Pd3Au5 (Cmmm)

This crystal was built from Pd3Cu5 (Cmmm; itself a constructed crystal) by replacing Cu by Au.

r2SCAN: meta-GGA DFT (VASP), gave the structure
HSE06: hybrid DFT (VASP), at the r2SCAN geometry
PBEsol: plane-wave DFT (VASP), relaxed for itself
PET-OMAD-S: machine-learned potential, relaxed for itself

Computing times, on virtual CPUs of a shared Intel Xeon server
Method | k-points | One run
r2SCAN (VASP) | 7×7×9 | not given
r2SCAN (GPAW) | 7×7×9 | 3.1 min on 8 CPUs
PBEsol (VASP) | 7×7×9 | not given
OFR2 (VASP) | 7×7×9 | not given
rSCAN (VASP) | 7×7×9 | not given
HSE06 (VASP) | 6×6×8 | not given
PET-OMAD-S | n/a | under 1 s on 1 CPU
One run is the wall time to compute the 8-atom cell from scratch, at fixed geometry with those k-points, plus any analysis of its bands, orbitals and charges, which differs between methods. HSE06 (VASP) takes its exact exchange from every second k-point along each axis.

HSE06 tends to make a metal's bands too wide and its moments too large, so a GGA is often nearer to measurement. The density of states is a broadened average over interpolated bands, and can be 20% or more from the value at the Fermi level itself.

The crystal is orthorhombic, Cmmm (No. 65), with a = 7.948 Å, b = 8.158 Å, c = 4.081 Å. Its sites are Au 2b (0, 1/2, 0), 4e (1/4, 1/4, 0), 4h (0.244, 0, 1/2); Pd 2a (0, 0, 0), 4j (0, 0.252, 1/2).

Property | Method and value
Formation energy (eV/atom) | r2SCAN gives −0.095, PBEsol gives −0.079, PET-OMAD-S gives −0.086
Volume per atom (Å³) | r2SCAN gives 16.54, PBEsol gives 16.00, PET-OMAD-S gives 15.97
Bulk modulus (GPa) | PET-OMAD-S gives 175
Density of states within 0.4 eV of E_F (states/eV per atom) | r2SCAN gives 0.52, HSE06 gives 0.29, PBEsol gives 0.59

It has no band gap in r2SCAN, and the states at the Fermi level are mainly Pd d and Au d. It has none in HSE06 either.

At 0 K, PET-OMAD-S finds no imaginary vibration in a supercell of 64 atoms.